Relaxed surfaces of BRhO3 (R-3c)

Miller indices refer to the conventional cell with roughly a = 4.6 Å, c = 14.4 Å. A slab's termination, or an adsorbate's site, needn't be the most stable one. Unless it was free, the lattice is the bulk crystal's, which may come from another functional.

A (10-14) slab (6 B, 18 O and 6 Rh atoms), relaxed in r2SCAN:
30
Lattice="4.6507 0 0 0 7.21 0 0 0 21.3008" pbc="T T F"
O 0.704 2.704 7.197
O 3.947 6.309 7.197
O 1.365 0.045 7.882
B 4.618 -0.001 7.934
B 0.033 3.604 7.934
O 3.286 3.65 7.882
Rh 2.291 1.848 8.024
Rh 2.36 5.453 8.024
O 3.961 0.89 8.777
O 0.69 4.495 8.777
O 1.638 2.125 9.87
O 3.012 5.73 9.87
Rh 0 1.21 10.65
B 2.344 3.013 10.65
O 3.702 3.013 10.65
Rh 0 4.815 10.65
O 0.948 6.618 10.65
B 2.307 6.618 10.65
O 3.012 0.296 11.431
O 1.638 3.901 11.431
O 0.69 1.53 12.524
O 3.961 5.135 12.524
Rh 2.36 0.573 13.277
Rh 2.291 4.178 13.277
B 0.033 2.421 13.366
O 3.286 2.375 13.419
O 1.365 5.98 13.419
B 4.618 6.026 13.366
O 0.704 3.322 14.103
O 3.947 6.927 14.103

A (10-14) slab with OH added as an adsorbate (12 B, 1 H, 37 O and 12 Rh atoms, net moment 1 μB), relaxed in r2SCAN with the first 36 atoms held:
62
Lattice="4.6507 7.21 0 -4.6507 7.21 0 0 0 21.3008" pbc="T T F"
O 0.704 2.704 5.947
O -0.704 6.309 5.947
O 3.947 6.309 5.947
O 0.704 9.914 5.947
O -1.365 3.65 6.632
O -3.286 7.255 6.632
O 1.365 7.255 6.632
O -1.365 10.86 6.632
B 0.033 3.604 6.684
B -0.033 7.209 6.684
B 4.618 7.209 6.684
B 0.033 10.814 6.684
Rh -2.291 5.453 6.774
Rh 2.36 5.453 6.774
Rh -2.36 9.058 6.774
Rh 2.291 9.058 6.774
O 0.69 4.495 7.527
O -0.69 8.101 7.527
O 3.961 8.101 7.527
O 0.69 11.706 7.527
O -1.638 5.73 8.62
O 3.012 5.73 8.62
O -3.012 9.335 8.62
O 1.638 9.335 8.62
Rh 0 1.21 9.4
O -0.948 3.013 9.4
Rh 0 4.815 9.4
O -3.702 6.618 9.4
B -2.344 6.618 9.4
O 0.948 6.618 9.4
B 2.307 6.618 9.4
Rh 0 8.42 9.4
B -2.307 10.223 9.4
O -0.948 10.223 9.4
B 2.344 10.223 9.4
Rh 0 12.025 9.4
O 1.636 3.899 10.181
O -1.638 7.503 10.186
O 2.998 7.517 10.182
O 1.635 11.109 10.181
O 0.684 1.533 11.278
O -0.705 5.124 11.27
O 0.683 8.739 11.299
O -0.713 12.358 11.258
Rh -2.379 4.186 12.026
Rh 2.283 4.174 12.026
Rh -2.308 7.785 12.026
B 0.02 2.423 12.118
O -3.302 5.988 12.148
B -0.054 6.008 12.114
O 1.34 5.975 12.144
Rh 2.322 7.787 12.121
B 0.015 9.657 12.112
B -0.048 13.243 12.093
O -1.378 2.389 12.155
O -1.381 9.586 12.169
O 3.956 6.945 12.837
O 0.648 10.605 12.814
O 0.696 3.323 12.852
O -0.728 6.894 12.872
O 1.675 8.108 13.841
H 0.827 7.621 13.9

A (10-14) slab with OH added as an adsorbate (12 B, 1 H, 37 O and 12 Rh atoms, net moment 1 μB), relaxed in r2SCAN with the first 36 atoms held:
62
Lattice="4.6507 7.21 0 -4.6507 7.21 0 0 0 21.3008" pbc="T T F"
O 0.704 2.704 5.947
O -0.704 6.309 5.947
O 3.947 6.309 5.947
O 0.704 9.914 5.947
O -1.365 3.65 6.632
O -3.286 7.255 6.632
O 1.365 7.255 6.632
O -1.365 10.86 6.632
B 0.033 3.604 6.684
B -0.033 7.209 6.684
B 4.618 7.209 6.684
B 0.033 10.814 6.684
Rh -2.291 5.453 6.774
Rh 2.36 5.453 6.774
Rh -2.36 9.058 6.774
Rh 2.291 9.058 6.774
O 0.69 4.495 7.527
O -0.69 8.101 7.527
O 3.961 8.101 7.527
O 0.69 11.706 7.527
O -1.638 5.73 8.62
O 3.012 5.73 8.62
O -3.012 9.335 8.62
O 1.638 9.335 8.62
Rh 0 1.21 9.4
O -0.948 3.013 9.4
Rh 0 4.815 9.4
O -3.702 6.618 9.4
B -2.344 6.618 9.4
O 0.948 6.618 9.4
B 2.307 6.618 9.4
Rh 0 8.42 9.4
B -2.307 10.223 9.4
O -0.948 10.223 9.4
B 2.344 10.223 9.4
Rh 0 12.025 9.4
O 1.642 3.927 10.15
O -1.624 7.481 10.186
O 3.011 7.501 10.199
O 1.637 11.097 10.192
O 0.697 1.598 11.223
O -0.73 12.308 11.243
O -0.732 5.131 11.264
O 0.664 8.745 11.294
Rh -2.352 4.136 12.049
Rh 2.224 4.243 11.995
Rh -2.433 7.841 12.027
O -3.345 5.965 12.137
O 1.281 6.039 12.139
B -0.127 6.065 12.112
Rh 2.328 7.794 12.058
O -1.428 9.63 12.113
B -0.021 9.644 12.114
B -0.08 13.158 12.12
O -1.331 2.318 12.387
B 0.155 2.251 12.453
O 0.652 3.548 12.778
O 3.827 6.754 12.911
O -0.821 6.933 12.856
O 0.666 10.532 12.854
O 0.852 1.338 13.49
H 0.252 0.558 13.611

A (10-14) slab (12 B, 36 O and 12 Rh atoms), relaxed in HSE06+D4 with the first 36 atoms held:
60
Lattice="4.6507 7.21 0 -4.6507 7.21 0 0 0 21.3008" pbc="T T F"
O 0.704 2.704 5.947
O -0.704 6.309 5.947
O 3.947 6.309 5.947
O 0.704 9.914 5.947
O -1.365 3.65 6.632
O -3.286 7.255 6.632
O 1.365 7.255 6.632
O -1.365 10.86 6.632
B 0.033 3.604 6.684
B -0.033 7.209 6.684
B 4.618 7.209 6.684
B 0.033 10.814 6.684
Rh -2.291 5.453 6.774
Rh 2.36 5.453 6.774
Rh -2.36 9.058 6.774
Rh 2.291 9.058 6.774
O 0.69 4.495 7.527
O -0.69 8.101 7.527
O 3.961 8.101 7.527
O 0.69 11.706 7.527
O -1.638 5.73 8.62
O 3.012 5.73 8.62
O -3.012 9.335 8.62
O 1.638 9.335 8.62
Rh 0 1.21 9.4
O -0.948 3.013 9.4
Rh 0 4.815 9.4
O -3.702 6.618 9.4
B -2.344 6.618 9.4
O 0.948 6.618 9.4
B 2.307 6.618 9.4
Rh 0 8.42 9.4
B -2.307 10.223 9.4
O -0.948 10.223 9.4
B 2.344 10.223 9.4
Rh 0 12.025 9.4
O 1.639 3.907 10.169
O -1.639 7.512 10.169
O 3.012 7.512 10.169
O 1.639 11.117 10.169
O 0.694 1.534 11.248
O -0.694 5.139 11.248
O 0.694 8.744 11.248
O -0.694 12.349 11.248
Rh -2.362 4.193 11.985
Rh 2.289 4.193 11.985
Rh -2.289 7.798 11.985
Rh 2.362 7.798 11.985
O -1.367 2.389 12.107
B 0.031 2.436 12.069
O -3.284 5.994 12.107
B -0.031 6.041 12.069
O 1.367 5.994 12.107
O -1.367 9.599 12.107
B 0.031 9.646 12.069
B -0.031 13.251 12.069
O 0.707 3.339 12.791
O -0.707 6.944 12.791
O 3.944 6.944 12.791
O 0.707 10.549 12.791

A (10-14) slab with OH added as an adsorbate (12 B, 1 H, 37 O and 12 Rh atoms, net moment 1 μB), relaxed in HSE06+D4 with the first 36 atoms held:
62
Lattice="4.6507 7.21 0 -4.6507 7.21 0 0 0 21.3008" pbc="T T F"
O 0.704 2.704 5.947
O -0.704 6.309 5.947
O 3.947 6.309 5.947
O 0.704 9.914 5.947
O -1.365 3.65 6.632
O -3.286 7.255 6.632
O 1.365 7.255 6.632
O -1.365 10.86 6.632
B 0.033 3.604 6.684
B -0.033 7.209 6.684
B 4.618 7.209 6.684
B 0.033 10.814 6.684
Rh -2.291 5.453 6.774
Rh 2.36 5.453 6.774
Rh -2.36 9.058 6.774
Rh 2.291 9.058 6.774
O 0.69 4.495 7.527
O -0.69 8.101 7.527
O 3.961 8.101 7.527
O 0.69 11.706 7.527
O -1.638 5.73 8.62
O 3.012 5.73 8.62
O -3.012 9.335 8.62
O 1.638 9.335 8.62
Rh 0 1.21 9.4
O -0.948 3.013 9.4
Rh 0 4.815 9.4
O -3.702 6.618 9.4
B -2.344 6.618 9.4
O 0.948 6.618 9.4
B 2.307 6.618 9.4
Rh 0 8.42 9.4
B -2.307 10.223 9.4
O -0.948 10.223 9.4
B 2.344 10.223 9.4
Rh 0 12.025 9.4
O 1.635 3.904 10.171
O -1.639 7.51 10.176
O 3 7.526 10.164
O 1.636 11.115 10.17
O -0.71 5.132 11.245
O -0.721 12.364 11.233
O 0.686 1.534 11.255
O 0.686 8.74 11.269
Rh -2.382 4.198 11.988
Rh 2.279 4.188 11.986
Rh -2.307 7.8 11.988
B -0.049 13.257 12.049
O -1.384 2.396 12.108
B 0.015 2.434 12.077
O -3.302 6.003 12.09
B -0.051 6.025 12.066
O 1.344 5.989 12.089
Rh 2.321 7.796 12.079
O -1.385 9.6 12.104
B 0.012 9.67 12.062
O 0.695 3.341 12.793
O -0.723 6.919 12.812
O 3.948 6.96 12.78
O 0.649 10.616 12.752
H 0.807 7.632 13.814
O 1.673 8.088 13.776
